Relaxed structures: Pnma Cr3C(010) on I-42m V3S(101)

2 cells of Cr3C(010) on 1 of V3S(101), with [101] along [1-1-1]; the film is strained by +5.0% and +0.4% in the plane and −2.5% along its normal. The learned potential PET-MAD placed the film on the substrate, for up to three pairs of terminations. DFT then relaxed up to 6 Å on each side of the interface, with the rest of the substrate held and the rest of the film rigid, and the same atoms of each slab alone.

The interface (16 C, 48 Cr, 12 S and 36 V atoms), relaxed in r2SCAN+rVV10:
112
Lattice="7.0088 0 0 0.7291 6.9708 0 0 0 38.4" pbc="T T F"
S 7.239 6.127 7.139
V 5.981 4.013 7.674
V 4.37 0.108 8.043
V 6.691 1.539 8.065
V 1.523 4.008 8.232
V 2.33 6.418 8.242
S 1.961 1.718 8.582
V 4.138 2.595 8.654
V 4.074 4.855 9.357
V 6.659 5.979 9.458
V 6.537 3.348 9.893
S 5.499 1.266 10.04
S 1.874 5.292 10.133
V 3.304 0.545 10.24
V 0.753 0.682 10.57
V 2.145 3.054 10.675
S 5.53 4.916 11.248
V 4.428 2.832 11.465
V 3.365 5.508 11.877
V 5.172 0.165 12.082
V 0.713 5.129 12.105
V 7.041 2.565 12.271
V 2.57 1.162 12.664
S 0.377 0.34 12.929
V 2.57 3.468 13.407
V 5.162 4.688 13.555
V 5.042 2.099 13.956
S 7.351 3.915 14.082
S 4.053 0.026 14.186
V 2.629 6.097 14.305
V 6.986 6.219 14.674
V 0.688 1.718 14.821
S 3.855 3.767 15.304
V 2.922 1.589 15.584
V 1.656 4.204 15.967
V 6.087 3.675 16.056
V 5.539 1.002 16.208
V 4.487 5.844 16.231
V 1.882 6.808 16.776
S 6.875 5.649 16.984
V 1.058 2.167 17.619
V 3.371 3.461 17.795
V 3.395 0.99 18.02
S 5.628 2.466 17.969
S 3.403 5.722 18.335
V 6 0.302 18.666
V 5.546 4.729 18.703
V 1.283 4.703 18.828
Cr 1.256 0.086 19.542
Cr 7.043 2.932 19.801
Cr 4.526 2.416 19.943
Cr 4.509 6.937 20.102
Cr 2.201 2.234 20.372
Cr 3.529 4.697 20.48
Cr 6.366 5.619 20.729
Cr 6.509 0.915 20.916
Cr 1.304 4.477 21.617
C 3.69 2.996 21.795
Cr 5.729 3.36 21.809
C 0.594 2.569 21.859
C 4.55 5.926 21.923
Cr 2.657 6.846 21.87
Cr 4.305 1.024 22.011
C 0.722 6.327 22.114
Cr 2.227 2.249 22.985
Cr 3.577 4.588 23.053
Cr 6.799 1.11 23.158
Cr 6.125 5.639 23.165
Cr 7.134 3.416 23.836
Cr 4.602 2.38 23.881
Cr 1.482 5.75 23.892
Cr 3.939 6.915 23.862
Cr 5.611 0.048 25.096
Cr 1.109 1.189 25.092
C 3.135 1.579 25.092
C 6.243 1.996 25.095
Cr 2.471 3.533 25.096
Cr 4.978 4.675 25.092
C 7.004 5.064 25.092
C 3.104 5.481 25.095
Cr 4.615 2.346 26.33
Cr 7.14 3.403 26.329
Cr 1.475 5.832 26.33
Cr 4 6.889 26.329
Cr 6.776 1.095 27.053
Cr 2.287 2.144 27.058
Cr 3.636 4.58 27.053
Cr 6.156 5.629 27.058
Cr 4.392 0.97 28.343
C 0.643 2.528 28.274
C 3.806 2.903 28.28
Cr 1.252 4.455 28.343
C 4.512 6.013 28.274
C 7.675 6.388 28.28
Cr 5.789 3.306 28.352
Cr 2.65 6.791 28.352
Cr 6.801 1.068 29.472
Cr 2.265 2.209 29.468
Cr 3.662 4.554 29.472
Cr 6.134 5.694 29.468
Cr 4.642 2.332 30.396
Cr 7.166 3.425 30.399
Cr 1.502 5.817 30.396
Cr 4.027 6.911 30.399
Cr 5.581 0.033 31.307
Cr 1.103 1.112 31.308
C 3.026 1.639 31.314
C 6.303 1.89 31.312
Cr 2.442 3.518 31.307
Cr 4.972 4.597 31.308
C 6.895 5.124 31.314
C 3.163 5.376 31.312

The strained slab of Pnma Cr3C(010) alone (16 C and 48 Cr atoms), relaxed in r2SCAN+rVV10:
64
Lattice="7.0088 0 0 0.7291 6.9708 0 0 0 25.6" pbc="T T F"
Cr 4.431 2.528 7.147
Cr 7.334 3.206 7.148
Cr 1.296 6.015 7.145
Cr 4.19 6.701 7.153
Cr 6.735 1.079 7.818
Cr 2.255 2.155 7.817
Cr 3.592 4.562 7.814
Cr 6.133 5.641 7.815
Cr 4.373 0.988 8.903
Cr 5.79 3.311 8.897
Cr 1.236 4.473 8.904
Cr 2.65 6.793 8.896
C 0.648 2.505 9.094
C 3.769 2.929 9.091
C 4.519 5.986 9.09
C 7.638 6.413 9.091
Cr 6.756 1.097 10.23
Cr 2.279 2.188 10.235
Cr 3.616 4.584 10.229
Cr 6.147 5.672 10.234
Cr 4.627 2.276 10.968
Cr 7.092 3.422 10.969
Cr 1.486 5.761 10.968
Cr 3.952 6.907 10.967
Cr 5.607 0.038 12.219
Cr 1.105 1.18 12.216
C 3.132 1.569 12.216
C 6.24 1.986 12.218
Cr 2.467 3.524 12.219
Cr 4.974 4.665 12.216
C 7.001 5.055 12.216
C 3.1 5.471 12.218
Cr 4.611 2.337 13.453
Cr 7.137 3.394 13.453
Cr 1.472 5.822 13.453
Cr 3.997 6.879 13.453
Cr 6.772 1.085 14.177
Cr 2.284 2.134 14.181
Cr 3.633 4.571 14.177
Cr 6.153 5.62 14.181
C 0.639 2.518 15.398
C 3.803 2.893 15.404
C 4.508 6.004 15.398
C 7.672 6.378 15.404
Cr 4.388 0.961 15.467
Cr 5.786 3.296 15.475
Cr 1.249 4.446 15.467
Cr 2.646 6.782 15.475
Cr 6.798 1.059 16.596
Cr 2.262 2.2 16.591
Cr 3.658 4.544 16.596
Cr 6.131 5.685 16.591
Cr 4.638 2.322 17.519
Cr 7.163 3.416 17.522
Cr 1.498 5.808 17.519
Cr 4.023 6.901 17.522
Cr 5.578 0.023 18.43
Cr 1.1 1.103 18.431
C 3.023 1.629 18.437
C 6.3 1.881 18.436
Cr 2.438 3.509 18.43
Cr 4.969 4.588 18.431
C 6.892 5.115 18.437
C 3.16 5.366 18.436

The interface (16 C, 48 Cr, 12 S and 36 V atoms), relaxed in r2SCAN+rVV10:
112
Lattice="7.0088 0 0 0.7291 6.9708 0 0 0 38.4" pbc="T T F"
S 1.342 5.218 7.297
V 6.268 6.226 7.553
V 3.681 5.485 7.659
S 5.595 1.524 7.773
V 6.854 3.443 7.95
V 3.275 0.854 8.035
V 0.826 0.52 8.397
V 2.138 3.208 8.59
S 5.435 4.868 9.092
V 4.368 2.896 9.318
V 5.228 0.256 9.835
V 0.742 5.116 9.811
V 3.296 5.781 9.855
V 7.067 2.49 10.155
V 2.597 1.259 10.513
S 0.474 0.269 10.728
V 2.566 3.495 11.251
V 5.181 4.643 11.364
V 5.039 2.024 11.757
S 7.387 3.998 11.913
S 4.731 6.913 11.888
V 2.571 6.091 12.206
V 6.95 6.261 12.508
V 0.658 1.746 12.624
S 3.998 3.601 13.102
V 2.927 1.507 13.379
V 1.814 4.155 13.759
V 6.211 3.783 13.967
V 4.409 5.79 13.986
V 5.529 1.206 14.19
V 1.825 6.838 14.599
S 6.675 5.981 14.815
V 1.054 2.123 15.317
V 3.658 3.332 15.424
V 3.571 0.721 15.893
S 5.868 2.601 16.014
S 3.259 5.641 16.054
V 1.101 4.735 16.154
V 5.473 4.933 16.494
V 6.165 0.386 16.746
S 2.409 2.311 17.186
V 1.45 0.198 17.533
V 7.235 2.86 17.981
V 4.616 2.336 18.06
V 2.723 4.434 18.07
V 4.724 6.696 18.385
V 7.487 5.607 18.608
S 5.479 4.41 18.651
Cr 6.591 0.878 19.496
Cr 2.197 1.888 19.497
Cr 3.732 4.096 20.01
Cr 2.74 6.455 20.24
Cr 4.282 1.183 20.315
Cr 1.196 4.032 20.393
Cr 5.824 5.768 20.407
Cr 5.976 2.998 20.484
Cr 0.916 1.65 21.547
C 2.748 0.851 21.648
C 5.964 1.144 21.59
C 2.574 4.87 21.637
Cr 0.674 6.169 21.638
Cr 3.228 2.835 21.789
C 6.62 4.406 21.816
Cr 4.612 5.04 22.048
Cr 4.416 0.502 22.757
Cr 5.813 2.83 22.869
Cr 1.248 3.977 22.945
Cr 2.654 6.429 22.918
Cr 6.743 0.613 23.624
Cr 2.25 1.707 23.668
Cr 6.201 5.205 23.712
Cr 3.598 4.039 23.751
C 1.364 0.299 24.897
Cr 4.635 1.81 24.897
Cr 7.108 2.92 24.901
C 2.102 3.347 24.9
C 5.233 3.784 24.897
Cr 1.495 5.295 24.897
Cr 3.968 6.406 24.901
C 5.971 6.832 24.9
Cr 6.736 0.607 26.134
Cr 2.282 1.691 26.135
Cr 3.596 4.093 26.134
Cr 6.151 5.176 26.135
Cr 4.401 0.485 26.858
Cr 5.707 2.882 26.863
Cr 1.261 3.97 26.858
Cr 2.567 6.367 26.863
C 2.751 0.829 28.085
C 5.918 1.207 28.079
Cr 0.89 1.612 28.148
C 6.62 4.314 28.085
C 2.778 4.692 28.079
Cr 4.759 5.098 28.148
Cr 3.358 2.759 28.157
Cr 7.227 6.245 28.157
Cr 4.378 0.513 29.277
Cr 5.77 2.853 29.273
Cr 1.238 3.998 29.277
Cr 2.63 6.339 29.273
Cr 6.76 0.631 30.203
Cr 2.27 1.719 30.2
Cr 3.62 4.116 30.203
Cr 6.139 5.204 30.2
C 1.413 0.184 31.119
Cr 4.558 1.812 31.113
Cr 7.09 2.893 31.111
C 2.004 3.417 31.117
C 5.282 3.67 31.119
Cr 1.418 5.297 31.113
Cr 3.95 6.378 31.111
C 5.873 6.903 31.117

The interface (16 C, 48 Cr, 12 S and 36 V atoms), relaxed in r2SCAN+rVV10:
112
Lattice="7.0088 0 0 0.7291 6.9708 0 0 0 38.4" pbc="T T F"
S 7.239 6.127 7.069
V 5.981 4.013 7.604
V 4.37 0.108 7.973
V 6.691 1.539 7.995
V 1.523 4.008 8.162
V 2.33 6.418 8.171
S 1.961 1.718 8.511
V 4.138 2.595 8.584
V 4.074 4.855 9.286
V 6.659 5.979 9.388
V 6.537 3.348 9.823
S 5.499 1.266 9.97
S 1.874 5.292 10.063
V 3.304 0.545 10.17
V 0.753 0.682 10.5
V 2.145 3.054 10.604
S 5.53 4.916 11.178
V 4.428 2.832 11.395
V 3.365 5.508 11.806
V 5.172 0.165 12.012
V 0.713 5.129 12.035
V 7.041 2.565 12.2
V 2.57 1.162 12.593
S 0.377 0.34 12.859
V 2.57 3.468 13.337
V 5.161 4.684 13.488
V 5.051 2.082 13.891
S 7.362 3.921 14.019
S 4.053 0.012 14.097
V 2.622 6.105 14.235
V 6.99 6.218 14.611
V 0.677 1.725 14.74
S 3.863 3.733 15.226
V 2.924 1.569 15.48
V 1.671 4.226 15.921
V 6.087 3.693 15.971
V 4.483 5.828 16.13
V 5.55 0.956 16.179
V 1.894 6.815 16.681
S 6.864 5.646 16.981
V 1.103 2.217 17.517
V 3.508 3.435 17.622
V 3.416 1.005 17.898
S 5.718 2.457 17.873
S 3.479 5.675 18.232
V 6.015 0.311 18.758
V 5.607 4.681 18.777
V 1.416 4.799 18.824
Cr 1.246 0.188 19.258
Cr 7.213 2.993 19.734
Cr 4.743 2.261 19.853
Cr 4.33 6.885 19.948
Cr 2.376 2.29 20.277
Cr 3.757 4.426 20.635
C 1.734 4.092 20.845
Cr 6.51 5.608 20.779
C 5.153 0.567 20.947
C 5.664 3.778 20.89
C 2.017 0.453 21.082
Cr 7.043 1.064 21.102
Cr 1.83 5.77 21.872
Cr 4.803 2.282 22.126
Cr 0.361 3.387 22.131
Cr 4.35 6.761 22.189
Cr 2.727 3.506 22.764
Cr 5.212 4.588 22.789
Cr 1.476 1.135 22.887
Cr 6.684 6.916 22.873
Cr 6.25 2.364 24.017
Cr 3.794 1.207 24.084
C 1.278 2.774 24.087
C 4.356 3.214 24.069
Cr 0.636 4.718 24.051
Cr 3.131 5.775 24.054
C 5.161 6.219 24.104
C 1.301 6.657 24.06
Cr 5.909 0.037 25.308
Cr 1.426 1.094 25.307
Cr 2.769 3.522 25.308
Cr 5.295 4.579 25.307
Cr 4.93 2.27 26.031
Cr 0.442 3.32 26.036
Cr 1.79 5.756 26.031
Cr 4.311 6.805 26.036
Cr 7.068 1 27.25
Cr 2.556 2.125 27.235
Cr 3.929 4.486 27.25
Cr 6.425 5.611 27.235
C 1.95 0.178 27.282
C 5.066 0.604 27.283
C 5.819 3.663 27.282
C 1.926 4.089 27.283
Cr 4.928 2.263 28.503
Cr 0.445 3.347 28.504
Cr 1.788 5.748 28.503
Cr 4.314 6.832 28.504
Cr 5.957 0.02 29.268
Cr 1.465 1.12 29.267
Cr 2.817 3.505 29.268
Cr 5.335 4.606 29.267
Cr 3.799 1.219 30.522
Cr 6.3 2.336 30.521
C 1.228 2.818 30.475
C 4.485 3.094 30.474
Cr 0.659 4.705 30.522
Cr 3.16 5.821 30.521
C 5.097 6.304 30.475
C 1.345 6.58 30.474
Cr 5.992 0.124 31.386
Cr 1.571 1.14 31.386
Cr 2.852 3.609 31.386
Cr 5.44 4.625 31.386

The strained slab of Pnma Cr3C(010) alone (16 C and 48 Cr atoms), relaxed in r2SCAN+rVV10:
64
Lattice="7.0088 0 0 0.7291 6.9708 0 0 0 25.6" pbc="T T F"
Cr 4.93 2.239 7.023
Cr 0.363 3.415 7.023
Cr 1.79 5.725 7.023
Cr 4.232 6.899 7.022
Cr 7.05 1.04 7.919
Cr 2.53 2.166 7.917
Cr 3.911 4.526 7.919
Cr 6.399 5.651 7.917
C 1.862 0.309 7.998
C 5.133 0.567 7.998
C 5.731 3.794 7.998
C 1.994 4.053 7.998
Cr 4.881 2.27 9.201
Cr 0.392 3.372 9.202
Cr 1.741 5.755 9.201
Cr 4.261 6.858 9.203
Cr 5.882 0.015 9.95
Cr 1.393 1.111 9.948
Cr 2.742 3.501 9.95
Cr 5.262 4.596 9.948
Cr 3.753 1.233 11.226
Cr 6.254 2.355 11.215
C 1.272 2.764 11.189
C 4.373 3.205 11.187
Cr 0.613 4.718 11.226
Cr 3.114 5.84 11.215
C 5.141 6.249 11.189
C 1.233 6.691 11.187
Cr 5.889 0.052 12.438
Cr 1.405 1.109 12.437
Cr 2.749 3.538 12.438
Cr 5.274 4.595 12.437
Cr 4.91 2.286 13.161
Cr 0.421 3.335 13.166
Cr 1.77 5.771 13.161
Cr 4.29 6.821 13.166
C 1.93 0.193 14.412
C 5.045 0.619 14.413
Cr 7.048 1.016 14.38
Cr 2.535 2.141 14.366
C 5.799 3.678 14.412
C 1.906 4.104 14.413
Cr 3.908 4.501 14.38
Cr 6.405 5.626 14.366
Cr 4.907 2.278 15.633
Cr 0.425 3.362 15.634
Cr 1.767 5.764 15.633
Cr 4.294 6.848 15.634
Cr 5.936 0.035 16.398
Cr 1.445 1.135 16.397
Cr 2.796 3.521 16.398
Cr 5.314 4.621 16.397
C 1.208 2.834 17.605
C 4.464 3.109 17.605
C 5.077 6.319 17.605
C 1.324 6.595 17.605
Cr 3.778 1.235 17.652
Cr 6.28 2.351 17.651
Cr 0.638 4.72 17.652
Cr 3.14 5.836 17.651
Cr 5.972 0.139 18.516
Cr 1.55 1.155 18.516
Cr 2.832 3.624 18.516
Cr 5.42 4.641 18.516
